Relaxed structures from a DFT study of these cases:
- B on Si's site with added H near the interface of amorphous SiO2 on amorphous InGaZnO4 (model 2)
- B on Si's site near the interface of amorphous SiO2 on amorphous InGaZnO4 (model 2)

They can include metastable forms and reference structures, such as a clean host or a free molecule. Learned potentials proposed many of the starting structures, and made any amorphous part.

A periodic cell (BGa20HIn20O150Si34Zn20), relaxed in r2SCAN:
246
Lattice="11 0 0 0 11 0 0 0 26.7144" pbc="T T T"
In 8.456 5.832 0.137
In 0.033 9.031 0.07
Zn 9.062 1.142 0.248
O 7.019 1.459 0.173
O 3.531 9.075 0.164
O 7.273 3.975 0.535
Zn 10.739 3.514 0.628
O 6.742 6.949 0.745
O 6.81 9.521 0.952
O 9.784 10.524 0.997
Zn 5.948 0.24 1.122
Ga 2.563 10.536 1.127
Zn 2.692 7.568 1.26
O 9.746 7.759 1.253
Zn 2.372 2.548 1.739
O 3.985 6.238 1.688
O 4.243 0.051 1.845
O 9.55 2.396 1.788
O 1.456 9.18 1.826
O 1.028 4.055 2.034
O 9.098 5.307 2.115
O 1.641 0.856 2.176
In 8.521 9.199 2.265
Zn 10.726 6.541 2.376
Zn 10.582 0.715 2.469
In 7.897 3.424 2.583
In 5.747 6.639 2.597
O 3.603 3.335 2.906
O 1.517 6.825 2.927
In 2.87 5.231 3.201
O 6.601 1.959 3.332
O 7.495 7.619 3.45
Ga 4.562 10.259 3.518
O 8.949 10.815 3.509
O 6.765 5.046 3.667
Ga 1.648 8.572 3.659
O 3.545 8.746 3.726
In 0.07 3.577 3.817
O 6.368 10.181 3.793
Ga 8.502 5.96 3.86
Zn 4.815 2.374 4.037
Zn 1.92 0.816 4.322
O 0.146 1.602 4.267
Ga 7.391 0.645 4.405
O 9.14 4.039 4.401
O 4.46 6.257 4.415
O 10.097 6.703 4.41
O 3.873 0.615 4.558
O 0.918 9.991 4.642
O 1.549 4.618 5.075
Zn 6.887 8.641 5.12
Zn 10.06 0.011 5.175
Ga 5.716 5.124 5.366
O 1.816 7.744 5.537
Ga 3.737 7.694 5.479
O 4.529 3.644 5.554
O 8.619 1.314 5.654
O 5.056 8.984 5.987
O 8.416 9.49 5.964
Ga 2.761 3.589 6.148
In 0.263 6.308 6.12
O 6.662 6.711 6.142
O 6.168 0.976 6.349
O 2.321 1.778 6.268
In 9.001 3.251 6.4
O 6.982 4.189 6.481
Ga 1.116 9.457 6.483
In 4.318 0.049 6.603
O 4.012 6.601 7.029
O 10.983 10.938 6.97
O 9.524 5.319 7.09
Zn 7.857 0.422 7.303
O 2.722 9.802 7.276
Ga 0.86 1.492 7.403
O 10.867 3.031 7.379
Ga 7.713 5.769 7.367
O 10.898 8.269 7.419
Zn 6.157 2.657 7.464
Zn 5.557 7.726 7.532
Ga 9.079 8.777 7.473
O 2.839 4.038 7.917
O 8.096 2.309 8.15
O 1.091 6.049 8.165
Ga 3.007 5.881 8.373
O 8.19 7.426 8.364
O 8.484 10.135 8.64
O 4.324 0.596 8.681
Zn 0.013 4.492 8.66
Zn 3.368 2.409 8.894
O 1.56 1.437 9.096
O 7.193 5.253 9.129
O 5.435 8.737 9.086
O 5.44 2.965 9.219
Ga 0.717 7.772 9.217
In 3.51 9.68 9.248
O 2.62 7.649 9.515
Zn 10.094 10.539 9.672
Ga 8.61 2.853 9.799
O 4.145 5.646 9.854
Ga 8.709 6.256 9.853
O 0.764 9.608 9.879
Ga 5.676 4.598 10.019
O 9.544 4.488 10.098
O 10.334 7.158 10.245
In 7.162 9.072 10.163
O 9.856 1.455 10.261
Ga 0.643 1.967 10.564
In 5.074 1.232 10.844
O 3.481 2.539 10.867
O 0.952 3.791 10.851
Ga 3.597 6.955 11.148
O 6.542 10.834 11.08
O 7.831 7.218 11.205
O 3.584 10.495 11.195
O 7.582 2.49 11.252
O 9.041 9.761 11.291
Ga 2.625 3.835 11.723
O 5.895 4.776 11.836
In 1.512 10.126 11.784
In 8.301 0.625 11.908
Zn 10.562 4.685 11.92
O 5.114 7.748 11.977
O 0.835 1.092 12.143
O 2.471 8.151 12.19
O 2.859 5.602 12.276
In 9.598 8.008 12.293
Zn 6.834 3.374 12.823
In 6.614 6.462 12.817
O 10.593 6.291 12.896
In 4.125 9.342 12.96
O 5.604 1.889 13.084
Zn 1.282 7.043 13.227
O 0.166 9.097 13.345
O 2.447 3.338 13.483
O 10.307 3.597 13.713
O 8.716 1.037 13.842
O 7.902 4.737 13.806
O 2.372 10.323 13.81
O 8.049 7.735 13.873
O 5.42 10.402 14.023
In 0.768 2.043 14.062
In 3.298 5.012 14.308
Si 5.392 0.954 14.406
O 5.13 6.142 14.455
Si 0.955 9.962 14.542
Si 9.209 4.317 14.675
O 0.205 0.279 14.99
O 2.006 6.48 15.102
Si 8.147 0.486 15.227
O 4.049 1.442 15.199
Si 7.938 8.336 15.373
O 8.25 9.896 15.384
O 6.648 1.102 15.452
O 3.878 8.174 15.611
O 9.851 5.427 15.703
Si 5.136 7.146 15.742
O 1.626 2.682 15.841
O 1.26 8.926 15.775
O 8.631 3.295 15.856
O 6.434 8.037 15.885
Si 2.339 7.777 16.044
Si 3.145 2.377 16.127
O 3.989 3.885 16.164
O 8.897 7.668 16.503
O 8.911 1.057 16.604
B 8.762 2.358 16.772
O 4.989 6.165 17.029
Si 9.424 6.247 17.027
Si 4.777 4.617 17.409
O 3.209 1.842 17.647
O 2.399 7.534 17.633
O 6.195 3.875 17.704
O 8.253 5.461 17.889
O 10.59 6.443 18.131
O 8.591 2.829 18.174
O 0.747 0.777 18.382
Si 7.549 4.183 18.512
Si 2.046 1.746 18.747
O 3.905 4.55 18.746
H 8.871 2.216 18.901
O 1.42 3.174 19.197
Si 2.576 7.902 19.19
O 9.888 9.746 19.246
Si 10.866 0.031 19.524
O 2.992 9.43 19.51
Si 10.879 6.605 19.726
O 3.721 6.968 19.814
O 1.195 7.51 19.923
O 2.891 1.078 19.963
O 7.401 4.087 20.101
Si 3.851 5.403 20.129
O 9.841 1.146 20.219
O 0.079 5.117 20.373
O 9.711 7.442 20.494
Si 2.561 10.612 20.544
Si 1.25 3.997 20.583
Si 9.295 9.002 20.614
O 0.952 10.558 20.635
O 5.233 5.301 20.906
O 2.614 4.792 20.957
O 7.705 9.067 20.97
Si 6.53 4.537 21.432
Si 9.364 0.637 21.73
O 0.985 2.887 21.73
O 7.744 0.576 21.819
O 9.825 10.047 21.797
O 3.196 10.515 21.997
O 6.011 3.247 22.246
Si 7.239 10.047 22.214
O 7.387 5.554 22.297
O 5.652 9.884 22.318
O 10.026 1.588 22.838
Si 4.416 10.64 23.03
Si 0.465 2.295 23.141
O 4.929 1.135 23.351
O 9.666 5.081 23.407
O 8.828 7.5 23.382
Si 5.389 2.653 23.61
Si 8.311 5.968 23.561
O 7.88 9.833 23.693
O 1.353 1.226 23.993
O 4.033 3.402 24.156
O 0.478 3.509 24.184
O 0.993 6.027 24.282
Si 8.888 8.761 24.403
O 3.908 9.967 24.393
Si 10.818 4.931 24.509
O 6.532 2.83 24.754
O 3.253 7.395 24.8
O 10.337 9.244 24.845
O 7.62 5.712 24.964
Si 2.109 6.402 25.393
Si 4.02 8.706 25.393
O 5.604 8.382 25.471
Si 1.227 1.287 25.635
Si 3.513 3.541 25.69
O 8.168 8.301 25.801
O 2.819 4.986 25.889
O 10.276 4.922 26.054
O 10.808 1.851 26.178
O 2.409 2.39 26.193
O 1.575 10.841 26.262
Si 6.416 2.918 26.38
O 4.803 3.177 26.643
O 1.345 7.167 26.594
Si 6.753 8.311 26.575

A periodic cell (BGa20HIn20O150Si34Zn20), relaxed in r2SCAN:
246
Lattice="11 0 0 0 11 0 0 0 26.7144" pbc="T T T"
In 8.463 5.808 0.102
In 0.068 9.02 0.073
Zn 9.09 1.134 0.229
O 7.041 1.438 0.161
O 3.574 9.068 0.176
O 7.309 3.948 0.511
Zn 10.76 3.508 0.618
O 6.75 6.916 0.744
O 6.838 9.492 0.935
Zn 5.945 0.194 1.04
O 9.809 10.518 0.984
Ga 2.593 10.533 1.129
Zn 2.721 7.565 1.259
O 9.792 7.758 1.271
Zn 2.397 2.552 1.704
O 3.997 6.222 1.69
O 4.271 0.055 1.842
O 9.576 2.388 1.79
O 1.485 9.182 1.83
O 1.038 4.058 2.037
O 9.1 5.306 2.099
O 1.666 0.858 2.186
In 8.552 9.179 2.24
Zn 10.615 0.705 2.449
Zn 10.754 6.508 2.36
In 7.912 3.428 2.556
In 5.756 6.633 2.593
O 3.603 3.319 2.914
O 1.536 6.821 2.933
In 2.877 5.219 3.197
O 6.623 1.973 3.33
O 7.503 7.618 3.441
Ga 4.581 10.266 3.518
O 8.986 10.8 3.482
O 6.773 5.043 3.666
Ga 1.662 8.57 3.654
O 3.56 8.753 3.732
In 0.073 3.551 3.806
Ga 8.509 5.96 3.839
O 6.384 10.18 3.798
Zn 4.832 2.367 4.034
Ga 7.45 0.631 4.312
Zn 1.932 0.81 4.303
O 0.146 1.581 4.283
O 9.145 4.026 4.388
O 4.463 6.257 4.417
O 10.105 6.691 4.397
O 3.885 0.614 4.559
O 0.921 9.984 4.645
O 1.548 4.606 5.074
Zn 6.889 8.635 5.109
Zn 10.059 10.99 5.181
Ga 5.719 5.12 5.356
O 4.531 3.646 5.542
O 1.824 7.74 5.536
Ga 3.748 7.696 5.478
O 8.583 1.28 5.649
O 8.443 9.464 5.926
O 5.064 8.988 5.993
Ga 2.769 3.58 6.134
In 0.275 6.297 6.089
O 6.657 6.707 6.141
O 2.332 1.767 6.271
O 6.115 1.005 6.448
In 8.969 3.231 6.369
O 6.969 4.182 6.492
Ga 1.116 9.444 6.478
In 4.292 0.059 6.619
O 4.008 6.609 7.041
O 10.976 10.924 6.991
O 9.517 5.314 7.08
Zn 7.802 0.417 7.297
O 10.85 3.026 7.327
O 2.719 9.787 7.277
Ga 0.849 1.496 7.378
Ga 7.705 5.761 7.362
O 10.895 8.257 7.413
Ga 9.075 8.76 7.446
Zn 6.138 2.671 7.518
Zn 5.556 7.732 7.532
O 2.858 4.03 7.904
O 8.088 2.32 8.156
O 1.086 6.042 8.15
Ga 2.998 5.871 8.368
O 8.181 7.424 8.352
Zn 10.947 4.513 8.576
O 8.476 10.128 8.607
O 4.27 0.586 8.725
Zn 3.346 2.407 8.892
O 1.536 1.446 9.076
O 7.171 5.257 9.131
O 5.418 8.73 9.099
Ga 0.705 7.758 9.204
O 5.452 2.94 9.298
In 3.478 9.658 9.257
O 2.603 7.633 9.526
Zn 10.138 10.553 9.543
Ga 8.625 2.886 9.783
Ga 8.693 6.272 9.844
O 0.779 9.606 9.845
O 4.099 5.62 9.874
Ga 5.654 4.609 10.022
O 9.55 4.518 10.056
In 7.16 9.089 10.136
O 9.868 1.442 10.182
O 10.318 7.177 10.247
Ga 0.65 1.973 10.558
In 4.969 1.174 10.86
O 3.397 2.512 10.87
O 0.921 3.783 10.899
O 6.57 10.905 10.993
Ga 3.563 6.954 11.158
O 7.803 7.234 11.187
O 3.554 10.456 11.222
O 9.056 9.762 11.258
O 7.801 2.584 11.381
Ga 2.611 3.86 11.719
In 8.354 0.632 11.765
O 5.854 4.793 11.835
In 1.463 10.108 11.776
Zn 10.493 4.638 11.928
O 5.062 7.748 12.001
O 0.765 1.076 12.136
O 2.406 8.14 12.201
O 2.833 5.612 12.304
In 9.581 7.991 12.281
Zn 6.782 3.408 12.815
In 6.59 6.476 12.813
O 10.548 6.247 12.899
O 5.583 1.899 13.048
In 4.042 9.296 13.03
Zn 1.252 6.973 13.22
O 0.108 9.106 13.331
O 2.474 3.344 13.479
O 10.199 3.46 13.708
O 7.891 4.772 13.765
O 8.018 7.761 13.834
O 2.306 10.358 13.805
O 8.702 1.045 13.857
H 9.181 1.906 13.885
O 5.367 10.428 13.973
In 0.886 2.024 14.06
In 3.302 5.011 14.345
Si 5.347 0.971 14.375
O 5.132 6.141 14.46
Si 0.888 9.968 14.531
Si 9.15 4.298 14.686
O 0.132 0.297 14.947
O 1.985 6.481 15.095
O 4.034 1.484 15.194
Si 7.926 8.344 15.342
O 8.228 9.919 15.295
Si 8.104 0.501 15.351
O 6.61 1.102 15.411
O 3.852 8.195 15.527
O 8.546 3.178 15.711
O 9.809 5.376 15.722
Si 5.116 7.167 15.733
O 1.224 8.93 15.748
O 1.631 2.685 15.851
O 6.421 8.059 15.866
Si 2.319 7.793 16.02
Si 3.147 2.396 16.174
O 3.942 3.919 16.201
O 8.925 7.685 16.425
O 8.864 1.08 16.657
B 8.691 2.424 16.842
O 4.904 6.218 17.025
Si 9.376 6.252 17.026
Si 4.769 4.66 17.434
O 6.182 3.932 17.618
O 2.419 7.571 17.6
O 3.205 1.825 17.672
O 8.157 5.57 17.864
O 8.56 2.945 18.09
O 10.558 6.455 18.112
O 0.764 0.758 18.431
Si 7.566 4.177 18.443
Si 2.05 1.731 18.793
O 3.946 4.559 18.799
O 1.453 3.171 19.223
Si 2.585 7.908 19.171
O 9.876 9.77 19.301
O 3.033 9.427 19.488
Si 10.88 0.036 19.593
Si 10.869 6.607 19.708
O 3.719 6.971 19.8
O 1.195 7.508 19.874
O 2.9 1.061 20.005
O 7.302 4.176 20.03
Si 3.843 5.419 20.177
O 9.966 1.134 20.383
O 0.069 5.122 20.354
O 9.726 7.443 20.507
Si 1.232 4.004 20.593
O 0.987 10.469 20.648
Si 2.584 10.576 20.553
Si 9.315 9.002 20.663
O 2.583 4.818 20.977
O 5.175 5.346 21.036
O 7.725 9.059 21.019
Si 6.521 4.562 21.403
Si 9.425 0.61 21.828
O 0.967 2.909 21.758
O 7.801 0.559 21.921
O 9.851 9.999 21.885
O 3.224 10.457 22.005
O 6.037 3.253 22.228
O 7.427 5.544 22.27
Si 7.273 10.036 22.265
O 5.684 9.883 22.357
O 10.068 1.55 22.969
Si 4.436 10.639 23.035
Si 0.498 2.299 23.175
O 4.914 1.149 23.326
O 9.693 5.032 23.414
O 8.886 7.454 23.4
Si 8.337 5.928 23.541
Si 5.407 2.657 23.579
O 7.88 9.773 23.755
O 1.43 1.243 24.008
O 4.061 3.414 24.153
O 0.54 3.51 24.229
O 1.006 6.038 24.288
Si 8.922 8.713 24.417
O 3.945 9.99 24.423
Si 10.847 4.924 24.514
O 6.549 2.801 24.736
O 3.267 7.409 24.799
O 7.625 5.666 24.937
O 10.361 9.22 24.865
Si 2.131 6.407 25.39
Si 4.049 8.709 25.394
O 5.63 8.36 25.464
Si 1.275 1.29 25.642
Si 3.547 3.551 25.684
O 8.209 8.219 25.819
O 2.847 4.993 25.887
O 10.301 4.927 26.062
O 10.851 1.84 26.194
O 2.447 2.399 26.22
O 1.616 10.842 26.27
Si 6.44 2.898 26.356
O 4.835 3.182 26.64
O 1.374 7.164 26.602
Si 6.778 8.272 26.564

A periodic cell (BGa20HIn20O150Si34Zn20, charge +1, net moment 1 μB), relaxed in HSE06:
246
Lattice="11 0 0 0 11 0 0 0 26.7144" pbc="T T T"
In 8.359 5.693 0.019
O 6.998 1.396 0.133
In 0.04 9.059 0.084
O 3.569 9.069 0.142
Zn 9.056 1.163 0.202
O 7.273 3.889 0.502
Zn 10.742 3.533 0.606
O 6.72 6.854 0.724
Zn 5.916 0.094 0.931
O 6.859 9.432 0.909
O 9.79 10.574 0.985
Ga 2.588 10.551 1.105
Zn 2.707 7.584 1.227
O 9.829 7.886 1.36
O 9.538 2.42 1.746
Zn 2.378 2.611 1.708
O 4.004 6.278 1.724
O 4.274 0.037 1.801
O 1.503 9.203 1.809
O 1.015 4.106 2.017
O 9.071 5.353 2.042
O 1.683 0.894 2.142
Zn 10.755 6.548 2.327
In 8.551 9.251 2.266
Zn 10.605 0.775 2.41
In 7.93 3.451 2.573
In 5.768 6.678 2.597
O 1.53 6.863 2.946
O 3.523 3.366 3.001
In 2.883 5.295 3.205
O 6.637 2.051 3.382
O 7.495 7.663 3.449
Ga 4.588 10.288 3.482
O 8.954 10.841 3.526
O 6.787 5.099 3.648
Ga 1.668 8.619 3.633
O 3.562 8.785 3.745
In 0.11 3.644 3.815
Ga 8.526 6.011 3.789
O 6.382 10.215 3.787
Zn 4.838 2.422 4.019
Zn 1.948 0.861 4.248
O 0.178 1.668 4.205
Ga 7.399 0.69 4.394
O 9.182 4.088 4.37
O 4.464 6.291 4.447
O 10.101 6.723 4.409
O 3.896 0.646 4.515
O 0.954 10.039 4.613
Zn 10.112 0.14 5.121
O 1.563 4.692 5.076
Zn 6.905 8.701 5.119
Ga 5.771 5.183 5.327
Ga 3.734 7.743 5.478
O 8.636 1.379 5.632
O 4.61 3.686 5.596
O 1.806 7.814 5.558
O 5.047 9.037 5.994
Ga 2.802 3.658 6.091
In 0.275 6.385 6.103
O 8.328 9.592 6.101
O 2.344 1.865 6.204
O 6.645 6.777 6.164
O 6.177 0.999 6.276
In 9.012 3.294 6.371
O 7.067 4.281 6.424
In 4.345 0.069 6.526
Ga 1.117 9.527 6.459
O 0.009 0.019 6.9
O 9.55 5.392 7.125
O 3.958 6.744 7.091
Zn 7.877 0.435 7.261
Ga 0.884 1.564 7.328
Zn 6.152 2.736 7.26
Ga 7.734 5.851 7.347
O 2.711 9.917 7.284
O 10.86 3.086 7.355
Zn 5.552 7.801 7.531
O 10.899 8.374 7.468
Ga 9.086 8.875 7.562
O 2.836 4.128 7.855
O 8.041 2.334 8.111
O 1.078 6.147 8.195
Ga 2.963 5.932 8.367
O 8.197 7.488 8.401
O 4.414 0.636 8.616
Zn 10.914 4.595 8.59
Zn 3.359 2.529 8.843
O 8.431 10.183 8.764
O 1.659 1.515 8.994
O 5.443 3.088 9.029
O 7.139 5.35 9.091
O 5.418 8.798 9.108
In 3.509 9.75 9.202
Ga 0.662 7.858 9.258
O 2.57 7.79 9.649
Ga 8.583 2.759 9.784
Ga 8.682 6.235 9.85
Ga 5.627 4.681 9.937
O 4.054 5.681 9.887
Zn 9.924 10.635 9.97
O 9.944 1.574 10.095
O 9.463 4.445 10.135
O 0.556 9.609 10.085
In 7.148 9.027 10.174
O 10.302 7.127 10.251
In 5.282 1.363 10.417
Ga 0.678 2.081 10.395
O 3.699 2.66 10.829
O 1.055 3.867 10.816
O 7.381 2.184 11.124
O 3.471 10.62 11.104
Ga 3.58 7.08 11.178
O 7.854 7.194 11.224
O 6.154 10.643 11.31
O 8.776 9.81 11.484
Ga 2.758 3.965 11.609
O 5.932 4.752 11.768
O 0.846 1.157 11.933
Zn 10.618 4.734 11.886
O 5.22 7.735 11.878
In 1.544 10.177 11.853
O 2.879 5.72 12.292
In 9.616 7.99 12.26
In 7.759 0.46 12.367
O 2.676 8.38 12.434
In 4.549 9.576 12.558
Zn 6.892 3.386 12.709
In 6.664 6.427 12.805
O 10.723 6.351 12.862
Zn 1.415 7.085 13.26
O 0.155 9.094 13.336
O 2.679 3.375 13.373
O 6.187 1.758 13.487
O 10.399 3.521 13.599
O 8.042 4.7 13.639
In 1.044 2.066 13.738
O 9.002 0.73 13.935
O 8.049 7.751 13.876
O 1.816 10.952 13.968
O 5.38 10.379 14.197
In 3.424 5.02 14.288
O 5.27 6.064 14.469
Si 9.258 4.151 14.58
Si 0.832 9.87 14.612
Si 5.478 0.9 14.669
O 2.145 6.424 15.099
O 4.059 1.469 15.185
Si 9.198 10.983 15.304
Si 8.027 8.183 15.436
O 8.545 2.996 15.531
O 10.716 10.556 15.543
O 1.554 8.874 15.624
O 8.207 9.778 15.595
O 1.517 2.44 15.657
O 9.852 5.128 15.748
O 4.06 8.096 15.688
Si 5.247 7.017 15.808
O 6.621 1.104 15.866
Si 2.526 7.697 16.043
Si 3.03 2.304 16.094
O 6.602 7.786 16.055
O 3.781 3.832 16.198
O 9.126 7.492 16.388
O 9.23 1.056 16.668
B 8.655 2.388 16.703
O 4.89 6.033 17.03
Si 9.411 6.035 17.021
H 10.028 0.935 17.236
Si 4.656 4.501 17.438
O 2.989 1.734 17.588
O 6.065 3.763 17.616
O 2.398 7.48 17.618
O 8.092 5.416 17.758
O 8.431 2.818 17.945
O 10.518 6.198 18.178
O 0.55 0.707 18.42
Si 7.463 4.062 18.38
Si 1.898 1.654 18.761
O 3.837 4.429 18.798
O 1.331 3.088 19.224
Si 2.546 7.795 19.189
O 9.777 9.698 19.319
O 3.009 9.308 19.512
Si 10.827 6.489 19.749
Si 10.789 10.932 19.661
O 3.651 6.839 19.83
O 2.787 0.954 19.909
O 1.136 7.417 19.859
O 7.287 4.053 19.972
Si 3.794 5.286 20.181
O 9.905 1.052 20.434
O 0.044 5.041 20.457
O 9.678 7.359 20.496
Si 2.545 10.485 20.527
Si 1.185 3.898 20.628
O 0.947 10.353 20.617
Si 9.248 8.905 20.685
O 2.563 4.661 21.001
O 5.166 5.22 20.968
O 7.669 8.967 21.047
Si 6.521 4.469 21.355
O 0.914 2.775 21.752
Si 9.369 0.522 21.88
O 9.811 9.914 21.886
O 7.753 0.467 21.951
O 3.193 10.458 21.972
O 6.052 3.184 22.215
O 7.436 5.481 22.174
Si 7.22 9.946 22.29
O 5.633 9.819 22.351
O 10.018 1.464 23.008
Si 4.399 10.605 23.016
Si 0.443 2.232 23.192
O 4.891 1.108 23.303
O 9.672 4.996 23.373
O 8.857 7.395 23.371
Si 8.305 5.868 23.478
Si 5.392 2.611 23.563
O 7.836 9.683 23.772
O 1.395 1.206 24.019
O 4.052 3.381 24.125
O 0.496 3.48 24.194
O 0.986 6.003 24.278
Si 8.898 8.63 24.417
O 3.913 9.949 24.393
Si 10.816 4.9 24.482
O 6.519 2.749 24.726
O 7.555 5.585 24.846
O 3.253 7.38 24.785
O 10.318 9.163 24.876
Si 2.11 6.387 25.376
Si 4.038 8.678 25.373
O 5.621 8.338 25.459
Si 1.254 1.289 25.648
Si 3.53 3.534 25.65
O 8.2 8.087 25.807
O 2.842 4.976 25.859
O 10.241 4.915 26.017
O 10.841 1.856 26.189
O 2.431 2.395 26.197
Si 6.4 2.849 26.343
O 1.586 10.838 26.265
O 4.805 3.162 26.619
O 1.361 7.147 26.587
Si 6.774 8.207 26.552

A periodic cell (BGa20HIn20O150Si34Zn20, charge +1, net moment 1 μB), relaxed in HSE06:
246
Lattice="11 0 0 0 11 0 0 0 26.7144" pbc="T T T"
O 6.958 1.399 0.125
In 8.362 5.69 0.056
In 0.003 9.042 0.061
O 3.526 9.073 0.118
Zn 9.014 1.141 0.206
O 7.228 3.9 0.523
Zn 10.71 3.503 0.617
O 6.748 6.879 0.727
Zn 5.878 0.106 0.948
O 6.815 9.441 0.922
O 9.756 10.549 0.98
Ga 2.543 10.542 1.096
Zn 2.685 7.584 1.226
O 9.781 7.844 1.317
O 9.495 2.392 1.743
Zn 2.337 2.592 1.732
O 3.994 6.286 1.715
O 4.228 0.029 1.8
O 1.464 9.187 1.803
O 0.978 4.081 2.025
O 1.635 0.876 2.139
O 9.06 5.327 2.06
Zn 10.733 6.54 2.325
In 8.525 9.23 2.259
Zn 10.561 0.756 2.424
In 7.904 3.434 2.591
In 5.76 6.672 2.59
O 1.512 6.847 2.938
O 3.52 3.37 2.968
In 2.879 5.292 3.208
O 6.604 2.032 3.383
O 7.483 7.653 3.455
Ga 4.551 10.286 3.484
O 8.931 10.818 3.53
Ga 1.636 8.605 3.632
O 6.767 5.087 3.651
O 3.526 8.783 3.74
In 0.092 3.639 3.837
Ga 8.506 5.99 3.806
O 6.346 10.208 3.786
Zn 4.806 2.423 4.023
O 0.157 1.659 4.22
Zn 1.908 0.835 4.255
Ga 7.367 0.674 4.401
O 9.155 4.063 4.38
O 4.452 6.291 4.431
O 10.089 6.704 4.403
O 3.851 0.65 4.509
O 0.915 10.023 4.614
Zn 10.086 0.128 5.139
O 1.548 4.67 5.091
Zn 6.875 8.697 5.121
Ga 5.741 5.169 5.334
Ga 3.711 7.74 5.47
O 8.604 1.35 5.641
O 4.565 3.686 5.589
O 1.78 7.802 5.551
O 5.019 9.034 5.988
Ga 2.774 3.645 6.138
In 0.254 6.366 6.106
O 8.292 9.58 6.121
O 6.634 6.745 6.157
O 6.145 0.991 6.281
O 2.344 1.84 6.281
In 8.994 3.255 6.384
O 7.039 4.245 6.427
In 4.295 0.091 6.528
Ga 1.088 9.506 6.462
O 10.99 -0.001 6.917
O 9.537 5.338 7.098
O 3.94 6.715 7.06
Zn 7.834 0.395 7.275
Zn 6.144 2.712 7.294
Ga 7.725 5.813 7.343
O 2.684 9.908 7.276
Ga 0.872 1.524 7.399
O 10.841 3.039 7.375
Zn 5.54 7.771 7.508
O 10.866 8.351 7.458
Ga 9.046 8.848 7.582
O 2.814 4.13 7.899
O 8.037 2.29 8.139
O 1.043 6.114 8.181
Ga 2.947 5.956 8.375
O 8.204 7.419 8.376
O 4.384 0.639 8.615
Zn 10.888 4.561 8.578
O 8.368 10.134 8.794
Zn 3.312 2.522 8.89
O 5.412 3.086 9.044
O 1.614 1.495 9.087
O 7.162 5.29 9.095
O 5.409 8.767 9.079
Ga 0.634 7.828 9.238
In 3.523 9.718 9.176
O 2.544 7.752 9.579
Ga 8.58 2.729 9.815
O 4.118 5.738 9.849
Ga 8.676 6.215 9.848
Ga 5.636 4.675 9.953
Zn 9.838 10.599 10.005
O 9.474 4.415 10.145
O 0.484 9.582 10.063
O 9.922 1.53 10.2
O 10.296 7.099 10.262
In 7.051 9.013 10.264
In 5.279 1.364 10.411
Ga 0.655 2.013 10.531
O 3.694 2.639 10.873
O 1.034 3.791 10.943
O 7.353 2.197 11.138
Ga 3.616 7.068 11.149
O 3.437 10.566 11.063
O 7.842 7.179 11.214
O 6.103 10.662 11.311
O 8.726 9.785 11.54
Ga 2.741 3.897 11.702
O 5.949 4.775 11.786
In 1.521 10.118 11.776
Zn 10.582 4.7 11.915
O 5.223 7.833 11.878
O 0.853 1.104 12.106
O 2.939 5.674 12.275
In 9.614 7.974 12.263
O 2.638 8.267 12.319
In 7.679 0.447 12.404
Zn 6.904 3.399 12.733
In 4.361 9.607 12.681
In 6.634 6.475 12.798
O 10.7 6.316 12.873
Zn 1.389 7.059 13.219
O 0.213 9.055 13.343
O 6.157 1.801 13.509
O 2.644 3.401 13.481
O 10.358 3.482 13.686
O 8.008 4.655 13.764
O 2.293 10.548 13.817
In 0.98 2.1 13.875
O 8.107 7.657 13.879
O 8.863 0.856 13.955
O 5.461 10.4 14.169
In 3.438 5.103 14.284
O 5.241 6.238 14.445
Si 1.026 9.87 14.517
Si 5.488 0.915 14.68
Si 9.236 4.119 14.679
O 0.036 0.051 15.063
O 2.135 6.505 15.101
Si 9.403 0.093 15.227
O 4.052 1.459 15.18
Si 8.107 8.188 15.406
O 8.739 9.66 15.452
O 1.599 2.483 15.745
O 4 8.191 15.747
O 8.549 3.058 15.768
O 9.923 5.128 15.774
Si 5.273 7.198 15.779
O 1.403 8.921 15.765
O 6.571 8.103 15.912
O 6.538 1.106 15.956
Si 3.133 2.385 16.104
O 3.93 3.912 16.136
Si 2.466 7.761 16.086
O 8.943 7.367 16.509
O 9.228 0.927 16.635
B 8.72 2.147 16.709
O 5.132 6.123 16.988
Si 9.472 5.971 17.073
Si 4.753 4.616 17.393
O 3.186 1.899 17.629
O 6.095 3.781 17.734
O 2.42 7.482 17.66
O 8.285 5.196 17.896
O 8.397 2.556 18.093
O 10.609 6.241 18.18
O 0.777 0.745 18.376
Si 7.486 3.972 18.503
O 3.81 4.637 18.672
Si 2.056 1.728 18.758
H 8.761 1.989 18.818
O 1.424 3.14 19.226
Si 2.576 7.869 19.218
O 9.935 9.703 19.217
Si 10.886 0.002 19.516
O 2.974 9.405 19.493
Si 10.891 6.528 19.758
O 2.941 1.038 19.924
O 3.719 6.968 19.886
O 1.184 7.47 19.912
O 7.399 3.878 20.091
Si 3.859 5.39 20.112
O 9.83 1.098 20.177
O 0.125 5.081 20.467
O 9.713 7.401 20.461
Si 2.576 10.591 20.531
Si 1.291 3.956 20.622
Si 9.313 8.964 20.575
O 0.97 10.573 20.639
O 5.295 5.228 20.762
O 7.723 9.04 20.919
O 2.671 4.732 20.97
Si 6.535 4.443 21.382
Si 9.371 0.597 21.696
O 1.041 2.833 21.748
O 7.758 0.532 21.797
O 9.836 10.01 21.756
O 3.213 10.48 21.975
O 5.949 3.217 22.236
O 7.407 5.474 22.212
Si 7.258 10.002 22.177
O 5.671 9.856 22.273
O 10.034 1.554 22.793
Si 4.437 10.596 23
Si 0.462 2.257 23.136
O 4.922 1.091 23.341
O 8.807 7.436 23.343
O 9.65 5.033 23.381
Si 8.288 5.906 23.5
Si 5.346 2.615 23.598
O 7.888 9.768 23.655
O 1.334 1.194 23.999
O 3.987 3.35 24.142
O 0.451 3.474 24.172
O 0.968 5.99 24.28
Si 8.881 8.688 24.371
O 3.942 9.908 24.354
Si 10.792 4.896 24.488
O 6.484 2.803 24.74
O 3.231 7.36 24.781
O 10.319 9.175 24.834
O 7.56 5.643 24.881
Si 2.086 6.377 25.382
Si 4.018 8.658 25.364
O 5.593 8.306 25.469
Si 1.196 1.277 25.632
Si 3.477 3.515 25.671
O 8.165 8.209 25.765
O 2.807 4.966 25.876
O 10.226 4.895 26.024
O 10.78 1.841 26.167
O 2.37 2.382 26.192
O 1.541 10.83 26.251
Si 6.361 2.86 26.361
Si 6.762 8.23 26.548
O 4.758 3.142 26.631
O 1.334 7.144 26.584
